Relaxed structures: Cmcm YGe(010) on Pmn21 Cu2MgSiSe4(010)

6 cells of YGe(010) on 2 of Cu2MgSiSe4(010), with [001] along [100]; the film is strained by +1.2% and +0.4% in the plane and −0.1% along its normal. The learned potential PET-MAD placed the film on the substrate, for up to three pairs of terminations. DFT then relaxed up to 6 Å on each side of the interface, with the rest of the substrate held and the rest of the film rigid, and the same atoms of each slab alone.

The interface (32 Cu, 36 Ge, 16 Mg, 64 Se, 16 Si and 36 Y atoms), relaxed in r2SCAN+rVV10:
200
Lattice="0 7.916 0 -12.9898 0 0 0 0 53.76" pbc="T T F"
Se -12.236 1.826 6.58
Se -5.741 1.826 6.58
Se -12.236 6.089 6.582
Se -5.741 6.089 6.582
Cu -10.071 1.979 7.399
Cu -3.576 1.979 7.399
Cu -10.074 5.93 7.403
Cu -3.579 5.93 7.403
Se -8.787 7.913 7.549
Se -2.292 7.913 7.549
Si -12.964 0 7.74
Si -6.469 0 7.74
Mg -12.835 3.958 7.918
Mg -6.34 3.958 7.918
Se -8.974 3.956 8.025
Se -2.479 3.956 8.025
Se -12.277 0.002 9.949
Se -5.782 0.002 9.949
Mg -9.687 7.915 9.974
Mg -3.192 7.915 9.974
Si -9.695 3.958 10.198
Si -3.2 3.958 10.198
Se -11.981 3.958 10.331
Se -5.486 3.958 10.331
Cu -6.499 1.954 11.146
Cu -0.004 1.954 11.146
Cu -6.499 5.962 11.146
Cu -0.004 5.962 11.146
Se -8.885 2.12 11.283
Se -2.39 2.12 11.283
Se -8.885 5.796 11.283
Se -2.39 5.796 11.283
Se -12.132 1.838 13.417
Se -5.637 1.838 13.417
Se -12.132 6.078 13.417
Se -5.637 6.078 13.417
Cu -9.746 2.004 13.554
Cu -3.251 2.004 13.554
Cu -9.746 5.912 13.554
Cu -3.251 5.912 13.554
Se -8.732 0 14.405
Se -2.237 0 14.405
Si -12.933 0 14.535
Si -6.438 0 14.535
Mg -12.912 3.958 14.688
Se -8.998 3.958 14.743
Mg -6.417 3.958 14.688
Se -2.503 3.958 14.743
Se -12.245 0 16.72
Se -5.75 0 16.72
Mg -9.665 0 16.775
Mg -3.17 0 16.775
Si -9.686 3.958 16.928
Si -3.191 3.958 16.928
Se -11.98 3.958 17.058
Se -5.485 3.958 17.058
Cu -6.499 1.954 17.909
Cu -0.004 1.954 17.909
Cu -6.499 5.962 17.909
Cu -0.004 5.962 17.909
Se -8.885 2.12 18.046
Se -2.39 2.12 18.046
Se -8.885 5.796 18.046
Se -2.39 5.796 18.046
Se -12.132 1.838 20.18
Se -5.637 1.838 20.18
Se -12.132 6.078 20.18
Se -5.637 6.078 20.18
Cu -9.746 2.004 20.317
Cu -3.251 2.004 20.317
Cu -9.746 5.912 20.317
Cu -3.251 5.912 20.317
Se -8.732 0 21.168
Se -2.237 0 21.168
Si -12.933 0 21.298
Si -6.438 0 21.298
Mg -12.912 3.958 21.451
Se -8.998 3.958 21.505
Mg -6.417 3.958 21.451
Se -2.503 3.958 21.505
Se -12.245 0 23.483
Mg -9.665 0 23.538
Se -5.75 0 23.483
Mg -3.17 0 23.538
Si -9.686 3.958 23.69
Si -3.191 3.958 23.69
Se -11.98 3.958 23.82
Se -5.485 3.958 23.82
Cu -6.499 1.954 24.671
Cu -0.004 1.954 24.671
Cu -6.499 5.962 24.671
Cu -0.004 5.962 24.671
Se -8.885 2.12 24.808
Se -2.39 2.12 24.808
Se -8.885 5.796 24.808
Se -2.39 5.796 24.808
Se -5.732 1.821 26.953
Se -12.273 1.862 27.028
Cu -3.37 1.945 27.028
Cu -9.909 2.03 27.011
Cu -9.908 5.886 27.012
Se -12.273 6.048 27.028
Cu -3.374 5.973 27.026
Se -5.735 6.101 26.958
Se -8.833 0 27.527
Se -2.353 -0.001 27.992
Se -8.93 3.957 28.025
Mg -6.262 3.959 28.246
Se -2.748 3.959 28.201
Si -0.053 7.913 28.153
Si -6.549 0.007 28.306
Mg -0.185 3.955 28.28
Mg -9.66 7.906 29.83
Si -9.644 3.95 30.128
Se -12.164 7.905 30.446
Mg -3.091 7.909 30.436
Si -3.082 3.954 30.469
Se -11.871 3.946 30.569
Se -5.415 3.937 30.929
Se -1.817 2.174 31.231
Se -1.812 5.732 31.235
Se -8.863 2.082 31.276
Se -8.865 5.816 31.279
Se -5.437 7.888 31.271
Cu -12.166 1.919 31.952
Cu -12.165 5.971 31.952
Cu -6.579 1.948 32.062
Cu -6.578 5.913 32.063
Y -9.539 3.936 33.627
Y -1.077 3.937 33.62
Y -9.608 7.892 33.664
Y -1.025 7.89 33.671
Y -5.23 3.934 33.861
Y -5.23 7.892 33.96
Ge -11.798 1.963 34.312
Ge -11.798 5.907 34.313
Ge -7.4 1.952 34.413
Ge -7.399 5.915 34.415
Ge -3.13 1.964 34.493
Ge -3.132 5.901 34.494
Ge -11.792 3.933 36.088
Ge -11.79 7.892 36.09
Ge -7.418 3.934 36.151
Ge -3.11 3.934 36.225
Ge -7.434 7.892 36.214
Ge -3.099 7.892 36.242
Y -9.623 1.955 36.672
Y -0.934 1.955 36.709
Y -9.623 5.913 36.672
Y -0.934 5.913 36.709
Y -5.276 1.965 36.8
Y -5.276 5.902 36.8
Y -11.772 3.934 39.113
Y -7.442 3.934 39.113
Y -3.112 3.934 39.113
Y -11.772 7.892 39.113
Y -7.442 7.892 39.113
Y -3.112 7.892 39.113
Ge -9.606 1.954 39.678
Ge -5.277 1.954 39.678
Ge -0.947 1.954 39.678
Ge -9.606 5.912 39.678
Ge -5.277 5.912 39.678
Ge -0.947 5.912 39.678
Ge -9.607 3.935 41.493
Ge -5.277 3.935 41.493
Ge -0.947 3.935 41.493
Ge -9.607 7.893 41.493
Ge -5.277 7.893 41.493
Ge -0.947 7.893 41.493
Y -11.772 1.955 42.058
Y -7.442 1.955 42.058
Y -3.112 1.955 42.058
Y -11.772 5.913 42.058
Y -7.442 5.913 42.058
Y -3.112 5.913 42.058
Y -9.605 3.934 44.44
Y -5.275 3.934 44.44
Y -0.945 3.934 44.44
Y -9.605 7.892 44.44
Y -5.275 7.892 44.44
Y -0.945 7.892 44.44
Ge -11.772 1.957 45.017
Ge -7.442 1.957 45.017
Ge -3.112 1.957 45.017
Ge -11.772 5.915 45.017
Ge -7.442 5.915 45.017
Ge -3.112 5.915 45.017
Ge -11.771 3.936 46.873
Ge -7.441 3.936 46.873
Ge -3.111 3.936 46.873
Ge -11.771 7.894 46.873
Ge -7.441 7.894 46.873
Ge -3.111 7.894 46.873
Y -9.607 1.959 47.289
Y -5.277 1.959 47.289
Y -0.947 1.959 47.289
Y -9.607 5.917 47.289
Y -5.277 5.917 47.289
Y -0.947 5.917 47.289

The strained slab of Cmcm YGe(010) alone (36 Ge and 36 Y atoms), relaxed in r2SCAN+rVV10:
72
Lattice="0 7.916 0 -12.9898 0 0 0 0 26.88" pbc="T T F"
Y -9.705 3.93 6.732
Y -5.375 3.93 6.732
Y -1.045 3.93 6.732
Y -9.705 7.888 6.732
Y -5.375 7.888 6.732
Y -1.045 7.888 6.732
Ge -11.87 1.95 7.121
Ge -7.54 1.95 7.121
Ge -3.21 1.95 7.121
Ge -11.87 5.908 7.121
Ge -7.54 5.908 7.121
Ge -3.21 5.908 7.121
Ge -11.87 3.929 9.025
Ge -7.54 3.929 9.025
Ge -3.21 3.929 9.025
Ge -11.87 7.887 9.025
Ge -7.54 7.887 9.025
Ge -3.21 7.887 9.025
Y -9.705 1.95 9.571
Y -5.375 1.95 9.571
Y -1.045 1.95 9.571
Y -9.705 5.908 9.571
Y -5.375 5.908 9.571
Y -1.045 5.908 9.571
Y -11.871 3.927 11.967
Y -7.541 3.927 11.967
Y -3.211 3.927 11.967
Y -11.871 7.885 11.967
Y -7.541 7.885 11.967
Y -3.211 7.885 11.967
Ge -9.705 1.948 12.532
Ge -5.375 1.948 12.532
Ge -1.045 1.948 12.532
Ge -9.705 5.906 12.532
Ge -5.375 5.906 12.532
Ge -1.045 5.906 12.532
Ge -9.705 3.928 14.347
Ge -5.375 3.928 14.347
Ge -1.046 3.928 14.347
Ge -9.705 7.886 14.347
Ge -5.375 7.886 14.347
Ge -1.046 7.886 14.347
Y -11.87 1.948 14.912
Y -7.54 1.948 14.912
Y -3.211 1.948 14.912
Y -11.87 5.906 14.912
Y -7.54 5.906 14.912
Y -3.211 5.906 14.912
Y -9.704 3.928 17.294
Y -5.374 3.928 17.294
Y -1.044 3.928 17.294
Y -9.704 7.886 17.294
Y -5.374 7.886 17.294
Y -1.044 7.886 17.294
Ge -11.871 1.95 17.872
Ge -7.541 1.95 17.872
Ge -3.211 1.95 17.872
Ge -11.871 5.908 17.872
Ge -7.541 5.908 17.872
Ge -3.211 5.908 17.872
Ge -11.87 3.929 19.727
Ge -7.54 3.929 19.727
Ge -3.21 3.929 19.727
Ge -11.87 7.887 19.727
Ge -7.54 7.887 19.727
Ge -3.21 7.887 19.727
Y -9.705 1.952 20.143
Y -5.375 1.952 20.143
Y -1.046 1.952 20.143
Y -9.705 5.91 20.143
Y -5.375 5.91 20.143
Y -1.046 5.91 20.143

The interface (32 Cu, 36 Ge, 16 Mg, 64 Se, 16 Si and 36 Y atoms), relaxed in r2SCAN+rVV10:
200
Lattice="0 7.916 0 -12.9898 0 0 0 0 56" pbc="T T F"
Se -12.236 1.826 7.434
Se -5.741 1.826 7.434
Se -12.236 6.089 7.435
Se -5.741 6.089 7.435
Cu -10.071 1.979 8.253
Cu -3.576 1.979 8.253
Cu -10.074 5.93 8.257
Cu -3.579 5.93 8.257
Se -8.787 7.913 8.402
Se -2.292 7.913 8.402
Si -12.964 0 8.594
Si -6.469 0 8.594
Mg -12.835 3.958 8.772
Mg -6.34 3.958 8.772
Se -8.974 3.956 8.879
Se -2.479 3.956 8.879
Se -12.277 0.002 10.802
Se -5.782 0.002 10.802
Mg -9.687 7.915 10.827
Mg -3.192 7.915 10.827
Si -9.695 3.958 11.052
Si -3.2 3.958 11.052
Se -11.981 3.958 11.184
Se -5.486 3.958 11.184
Cu -6.499 1.954 11.999
Cu -0.004 1.954 11.999
Cu -6.499 5.962 11.999
Cu -0.004 5.962 11.999
Se -8.885 2.12 12.136
Se -2.39 2.12 12.136
Se -8.885 5.796 12.136
Se -2.39 5.796 12.136
Se -12.132 1.838 14.271
Se -5.637 1.838 14.271
Se -12.132 6.078 14.271
Se -5.637 6.078 14.271
Cu -9.746 2.004 14.408
Cu -3.251 2.004 14.408
Cu -9.746 5.912 14.408
Cu -3.251 5.912 14.408
Se -8.732 0 15.258
Se -2.237 0 15.258
Si -12.933 0 15.389
Si -6.438 0 15.389
Mg -12.912 3.958 15.541
Mg -6.417 3.958 15.541
Se -8.998 3.958 15.596
Se -2.503 3.958 15.596
Se -12.245 0 17.574
Mg -9.665 0 17.628
Se -5.75 0 17.574
Mg -3.17 0 17.628
Si -9.686 3.958 17.781
Si -3.191 3.958 17.781
Se -11.98 3.958 17.911
Se -5.485 3.958 17.911
Cu -6.499 1.954 18.762
Cu -0.004 1.954 18.762
Cu -6.499 5.962 18.762
Cu -0.004 5.962 18.762
Se -8.885 2.12 18.899
Se -2.39 2.12 18.899
Se -8.885 5.796 18.899
Se -2.39 5.796 18.899
Se -12.132 1.838 21.033
Se -5.637 1.838 21.033
Se -12.132 6.078 21.033
Se -5.637 6.078 21.033
Cu -9.746 2.004 21.17
Cu -3.251 2.004 21.17
Cu -9.746 5.912 21.17
Cu -3.251 5.912 21.17
Se -8.732 0 22.021
Se -2.237 0 22.021
Si -12.933 0 22.151
Si -6.438 0 22.151
Mg -12.912 3.958 22.304
Mg -6.417 3.958 22.304
Se -8.998 3.958 22.359
Se -2.503 3.958 22.359
Se -12.245 0 24.336
Se -5.75 0 24.336
Mg -9.665 0 24.391
Mg -3.17 0 24.391
Si -9.686 3.958 24.544
Si -3.191 3.958 24.544
Se -11.98 3.958 24.674
Se -5.485 3.958 24.674
Cu -6.499 1.954 25.525
Cu -0.004 1.954 25.525
Cu -6.499 5.962 25.525
Cu -0.004 5.962 25.525
Se -8.885 2.12 25.662
Se -2.39 2.12 25.662
Se -8.885 5.796 25.662
Se -2.39 5.796 25.662
Se -12.146 1.762 27.813
Se -5.593 1.805 27.848
Se -5.642 6.022 27.794
Se -12.194 6.074 27.796
Cu -9.774 2.048 27.924
Cu -9.826 6.011 27.877
Cu -3.265 6.179 27.884
Cu -3.187 1.935 27.964
Se -8.683 0.042 28.646
Se -8.868 4.055 28.849
Mg -0.047 3.902 28.927
Si -6.399 7.857 28.92
Se -2.61 4.099 28.953
Si -0.024 7.877 28.986
Se -2.312 0.041 29.126
Mg -6.287 3.908 29.234
Mg -9.712 0.306 30.925
Si -9.635 4.169 30.96
Se -5.626 7.534 31.125
Se -12.2 7.706 31.143
Se -11.868 3.845 31.193
Si -2.972 4 31.189
Se -5.208 3.617 31.634
Mg -3.26 0.396 31.948
Se -1.645 2.384 31.998
Se -8.858 6.032 32.029
Se -8.69 2.4 32.09
Se -2.219 5.88 32.418
Cu -12.065 1.777 32.522
Cu -6.472 5.604 32.597
Cu -12.67 5.664 32.593
Cu -6.568 1.047 32.695
Ge -3.088 1.073 34.718
Y -5.233 3.143 34.679
Ge -3.07 5.127 34.654
Ge -11.733 5.21 34.734
Ge -11.671 1.23 34.759
Y -0.852 3.148 34.75
Y -9.535 3.178 34.758
Ge -7.244 5.149 34.808
Y -9.525 7.077 34.776
Ge -7.367 1.163 34.864
Y -5.241 7.168 34.984
Y -0.824 7.154 34.966
Y -2.993 5.2 37.434
Y -11.665 1.215 37.486
Y -7.343 1.233 37.549
Y -3.018 1.245 37.471
Y -11.673 5.16 37.476
Y -7.342 5.174 37.512
Ge -5.156 3.216 38.038
Ge -9.506 3.203 38.062
Ge -0.854 3.198 38.06
Ge -9.505 7.147 38.06
Ge -5.164 7.152 38.104
Ge -0.848 7.161 38.078
Ge -9.511 1.224 39.865
Ge -5.181 1.224 39.865
Ge -0.851 1.224 39.865
Ge -9.511 5.182 39.865
Ge -5.181 5.182 39.865
Ge -0.851 5.182 39.865
Y -11.676 3.201 40.431
Y -7.346 3.201 40.431
Y -3.016 3.201 40.431
Y -11.676 7.16 40.431
Y -7.346 7.16 40.431
Y -3.016 7.16 40.431
Y -9.511 1.223 42.822
Y -5.181 1.223 42.822
Y -0.851 1.223 42.822
Y -9.511 5.181 42.822
Y -5.181 5.181 42.822
Y -0.851 5.181 42.822
Ge -11.676 3.201 43.387
Ge -7.346 3.201 43.387
Ge -3.016 3.201 43.387
Ge -11.676 7.159 43.387
Ge -7.346 7.159 43.387
Ge -3.016 7.159 43.387
Ge -11.675 1.224 45.16
Ge -7.345 1.224 45.16
Ge -3.015 1.224 45.16
Ge -11.675 5.182 45.16
Ge -7.345 5.182 45.16
Ge -3.015 5.182 45.16
Y -9.509 3.199 45.768
Y -5.179 3.199 45.768
Y -0.85 3.199 45.768
Y -9.509 7.157 45.768
Y -5.179 7.157 45.768
Y -0.85 7.157 45.768
Y -11.673 1.224 48.352
Y -7.343 1.224 48.352
Y -3.013 1.224 48.352
Y -11.673 5.182 48.352
Y -7.343 5.182 48.352
Y -3.013 5.182 48.352
Ge -9.507 3.203 48.588
Ge -5.177 3.203 48.588
Ge -0.847 3.203 48.588
Ge -9.507 7.161 48.588
Ge -5.177 7.161 48.588
Ge -0.847 7.161 48.588

The strained slab of Cmcm YGe(010) alone (36 Ge and 36 Y atoms), relaxed in r2SCAN+rVV10:
72
Lattice="0 7.916 0 -12.9898 0 0 0 0 28" pbc="T T F"
Ge -11.65 1.266 7.047
Ge -7.32 1.266 7.047
Ge -2.99 1.266 7.047
Ge -11.65 5.224 7.047
Ge -7.32 5.224 7.047
Ge -2.99 5.224 7.047
Y -9.486 3.244 7.244
Y -5.156 3.244 7.244
Y -0.826 3.244 7.244
Y -9.486 7.202 7.244
Y -5.156 7.202 7.244
Y -0.826 7.202 7.244
Y -11.652 1.261 9.837
Y -7.322 1.261 9.837
Y -2.992 1.261 9.837
Y -11.652 5.219 9.837
Y -7.322 5.219 9.837
Y -2.992 5.219 9.837
Ge -9.487 3.241 10.464
Ge -5.157 3.241 10.464
Ge -0.828 3.241 10.464
Ge -9.487 7.199 10.464
Ge -5.157 7.199 10.464
Ge -0.828 7.199 10.464
Ge -9.488 1.262 12.239
Ge -5.158 1.262 12.239
Ge -0.828 1.262 12.239
Ge -9.488 5.22 12.239
Ge -5.158 5.22 12.239
Ge -0.828 5.22 12.239
Y -11.653 3.24 12.805
Y -7.323 3.24 12.805
Y -2.993 3.24 12.805
Y -11.653 7.198 12.805
Y -7.323 7.198 12.805
Y -2.993 7.198 12.805
Y -9.488 1.262 15.196
Y -5.158 1.262 15.196
Y -0.828 1.262 15.196
Y -9.488 5.22 15.196
Y -5.158 5.22 15.196
Y -0.828 5.22 15.196
Ge -11.652 3.24 15.761
Ge -7.323 3.24 15.761
Ge -2.993 3.24 15.761
Ge -11.652 7.198 15.761
Ge -7.323 7.198 15.761
Ge -2.993 7.198 15.761
Ge -11.652 1.263 17.534
Ge -7.322 1.263 17.534
Ge -2.992 1.263 17.534
Ge -11.652 5.221 17.534
Ge -7.322 5.221 17.534
Ge -2.992 5.221 17.534
Y -9.486 3.237 18.142
Y -5.156 3.237 18.142
Y -0.826 3.237 18.142
Y -9.486 7.195 18.142
Y -5.156 7.195 18.142
Y -0.826 7.195 18.142
Y -11.649 1.262 20.726
Y -7.319 1.262 20.726
Y -2.99 1.262 20.726
Y -11.649 5.22 20.726
Y -7.319 5.22 20.726
Y -2.99 5.22 20.726
Ge -9.483 3.242 20.962
Ge -5.153 3.242 20.962
Ge -0.823 3.242 20.962
Ge -9.483 7.2 20.962
Ge -5.153 7.2 20.962
Ge -0.823 7.2 20.962
